Relaxed structures from a DFT study of Cu(acac) adsorbed on Al-terminated θ-CuAl2(001)

They can include metastable forms and reference structures, such as a clean host or a free molecule. Learned potentials proposed many of the starting structures, and made any amorphous part.

A slab (Al64C5Cu25H7O2), relaxed in rev-vdW-DF2 with the first 48 atoms held:
103
Lattice="12.0884 0 0 0 12.0884 0 0 0 25" pbc="T T F"
Al 3.979 0.957 6
Al 10.023 0.957 6
Al 0.957 2.065 6
Al 7.001 2.065 6
Al 5.088 3.979 6
Al 11.132 3.979 6
Al 2.065 5.088 6
Al 8.11 5.088 6
Al 3.979 7.001 6
Al 10.023 7.001 6
Al 0.957 8.11 6
Al 7.001 8.11 6
Al 5.088 10.023 6
Al 11.132 10.023 6
Al 2.065 11.132 6
Al 8.11 11.132 6
Cu 0 0 7.218
Cu 6.044 0 7.218
Cu 3.022 3.022 7.218
Cu 9.066 3.022 7.218
Cu 0 6.044 7.218
Cu 6.044 6.044 7.218
Cu 3.022 9.066 7.218
Cu 9.066 9.066 7.218
Al 2.065 0.957 8.435
Al 8.11 0.957 8.435
Al 5.088 2.065 8.435
Al 11.132 2.065 8.435
Al 0.957 3.979 8.435
Al 7.001 3.979 8.435
Al 3.979 5.088 8.435
Al 10.023 5.088 8.435
Al 2.065 7.001 8.435
Al 8.11 7.001 8.435
Al 5.088 8.11 8.435
Al 11.132 8.11 8.435
Al 0.957 10.023 8.435
Al 7.001 10.023 8.435
Al 3.979 11.132 8.435
Al 10.023 11.132 8.435
Cu 0 0 9.653
Cu 6.044 0 9.653
Cu 3.022 3.022 9.653
Cu 9.066 3.022 9.653
Cu 0 6.044 9.653
Cu 6.044 6.044 9.653
Cu 3.022 9.066 9.653
Cu 9.066 9.066 9.653
Al 3.993 0.945 10.796
Al 9.963 0.95 10.808
Al 0.92 2.092 10.783
Al 11.119 3.988 10.827
Al 2.098 5.089 10.773
Al 8.092 5.074 10.812
Al 3.997 6.999 10.795
Al 9.999 6.99 10.79
Al 6.98 8.157 10.762
Al 5.095 10.04 10.81
Al 11.195 9.97 10.754
Al 2.079 11.128 10.809
Al 7.009 2.053 10.911
Al 5.109 3.97 10.871
Al 1.006 8.085 10.886
Al 8.059 11.134 10.9
Cu 12.066 0.018 12.117
Cu 3.008 3.017 12.067
Cu 6.023 6.09 12.077
Cu 9.081 9.108 12.089
Cu 6.085 0.031 12.197
Cu 9.016 3.027 12.213
Cu 0.071 6.057 12.151
Cu 3.04 9.005 12.171
Al 9.985 11.224 12.946
Al 2.036 0.911 13.08
Al 11.194 2.161 13.08
Al 0.983 3.967 13.127
Al 10.007 5.253 13.071
Al 2.468 6.618 13.072
Al 8.048 7.165 13.137
Al 11.185 8.163 13.066
Al 5.245 8.261 13.075
Al 0.94 10.018 13.127
Al 3.964 11.095 13.138
Al 4.641 1.726 13.364
Al 7.371 4.538 13.436
Al 7.115 10.091 13.448
Al 4.386 4.674 13.525
Al 7.896 1.274 13.578
O 8.965 11.974 14.301
Cu 5.887 3.226 14.779
H 9.818 9.527 15.121
C 8.141 10.938 15.053
O 7.252 1.752 15.235
C 9.121 10.044 15.801
C 7.236 11.587 16.033
C 6.862 0.788 16.14
H 8.569 9.265 16.35
H 9.71 10.632 16.527
H 5.073 1.77 16.803
H 6.857 10.905 16.799
C 5.993 1.324 17.23
H 6.516 2.121 17.783
H 5.697 0.538 17.935

A slab (Al64C5Cu25H7O2), relaxed in rev-vdW-DF2 with the first 48 atoms held:
103
Lattice="12.0884 0 0 0 12.0884 0 0 0 25" pbc="T T F"
Al 3.979 0.957 6
Al 10.023 0.957 6
Al 0.957 2.065 6
Al 7.001 2.065 6
Al 5.088 3.979 6
Al 11.132 3.979 6
Al 2.065 5.088 6
Al 8.11 5.088 6
Al 3.979 7.001 6
Al 10.023 7.001 6
Al 0.957 8.11 6
Al 7.001 8.11 6
Al 5.088 10.023 6
Al 11.132 10.023 6
Al 2.065 11.132 6
Al 8.11 11.132 6
Cu 0 0 7.218
Cu 6.044 0 7.218
Cu 3.022 3.022 7.218
Cu 9.066 3.022 7.218
Cu 0 6.044 7.218
Cu 6.044 6.044 7.218
Cu 3.022 9.066 7.218
Cu 9.066 9.066 7.218
Al 2.065 0.957 8.435
Al 8.11 0.957 8.435
Al 5.088 2.065 8.435
Al 11.132 2.065 8.435
Al 0.957 3.979 8.435
Al 7.001 3.979 8.435
Al 3.979 5.088 8.435
Al 10.023 5.088 8.435
Al 2.065 7.001 8.435
Al 8.11 7.001 8.435
Al 5.088 8.11 8.435
Al 11.132 8.11 8.435
Al 0.957 10.023 8.435
Al 7.001 10.023 8.435
Al 3.979 11.132 8.435
Al 10.023 11.132 8.435
Cu 0 0 9.653
Cu 6.044 0 9.653
Cu 3.022 3.022 9.653
Cu 9.066 3.022 9.653
Cu 0 6.044 9.653
Cu 6.044 6.044 9.653
Cu 3.022 9.066 9.653
Cu 9.066 9.066 9.653
Al 2.101 5.128 10.72
Al 3.936 0.936 10.796
Al 7.002 2.073 10.829
Al 5.111 3.958 10.805
Al 11.173 3.958 10.847
Al 3.979 7.018 10.841
Al 9.999 6.971 10.829
Al 0.942 8.133 10.812
Al 6.985 8.129 10.804
Al 5.078 10.025 10.847
Al 11.153 10.04 10.825
Al 2.046 11.142 10.811
Al 8.115 11.159 10.785
Al 10.036 0.964 10.862
Al 0.974 2.053 10.907
Al 8.086 5.06 10.873
Cu 3.032 2.992 12.091
Cu 9.127 2.984 12.068
Cu 6.026 6.042 12.138
Cu 12.025 6.047 12.144
Cu 9.077 9.05 12.099
Cu 3.026 9.07 12.14
Cu 5.987 12.077 12.108
Cu 12.061 0.077 12.177
Al 5.111 2.091 13.067
Al 1.141 4.177 13.085
Al 3.925 5.119 13.056
Al 2.058 6.983 13.099
Al 8.093 7.014 13.114
Al 5.184 8.209 13.095
Al 11.215 8.223 13.076
Al 7.051 10.066 13.142
Al 9.909 11.162 13.07
Al 3.806 11.264 13.075
Al 7.995 0.931 13.19
Al 9.909 5.116 13.212
Al 0.981 10.097 13.169
Al 6.935 4.028 13.302
Al 11.079 2.069 13.376
Al 1.972 1.025 13.464
O 0.335 3.082 14.297
Cu 8.798 3.08 14.469
O 10.307 1.718 14.995
C 1.19 2.098 15.08
H 2.891 3.473 15.22
C 2.212 2.903 15.874
C 11.066 1.232 16.029
C 0.325 1.342 16.026
H 2.832 2.22 16.474
H 1.706 3.605 16.56
H 9.677 11.812 16.656
H 0.863 0.859 16.845
C 10.261 0.555 17.088
H 9.535 1.263 17.522
H 10.898 0.167 17.892
